Relaxed crystal structures

KAgO2 (C2/m), relaxed in r2SCAN:
{"group": "C2/m", "cell": {"a": 7.342, "b": 3.034, "c": 6.93, "beta": 122.53}, "sites": [["Ag", "2a", 0, 0, 0], ["K", "2d", 0, 0.5, 0.5], ["O", "4i", 0.3461, 0, 0.7802]]}

CsTlO2 (C2/c), relaxed in r2SCAN:
{"group": "C2/c", "cell": {"a": 10.126, "b": 10.127, "c": 14.094, "beta": 100.31}, "sites": [["Cs", "8f", 0.4664, 0.3118, 0.1163], ["Cs", "8f", 0.286, 0.0622, 0.3957], ["Tl", "8f", 0.1013, 0.1872, 0.1583], ["Tl", "8f", 0.1476, 0.4364, 0.3402], ["O", "4e", 0, 0.0654, 0.25], ["O", "4e", 0, 0.559, 0.25], ["O", "8f", 0.2056, 0.0618, 0.0718], ["O", "8f", 0.2467, 0.3116, 0.2495], ["O", "8f", 0.0453, 0.3123, 0.4306]]}

CsTlO2 (Pbca), relaxed in r2SCAN:
{"group": "Pbca", "cell": {"a": 6.306, "b": 12.613, "c": 17.938}, "sites": [["Cs", "8c", 0.7517, 0.0199, 0.0628], ["Cs", "8c", 0.811, 0.2685, 0.1847], ["Tl", "8c", 0.2616, 0.0072, 0.1877], ["Tl", "8c", 0.298, 0.2581, 0.0642], ["O", "8c", 0.5936, 0.3137, 0.0168], ["O", "8c", 0.1416, 0.4039, 0.0975], ["O", "8c", 0.4392, 0.9666, 0.2879], ["O", "8c", 0.3706, 0.165, 0.1618]]}

CsTlO2 (R3m), relaxed in r2SCAN:
{"group": "R3m", "cell": {"a": 3.534, "c": 20.438}, "sites": [["Tl", "3a", 0, 0, 0], ["Cs", "3a", 0, 0, 0.1703], ["O", "3a", 0, 0, 0.39], ["O", "3a", 0, 0, 0.6093]]}
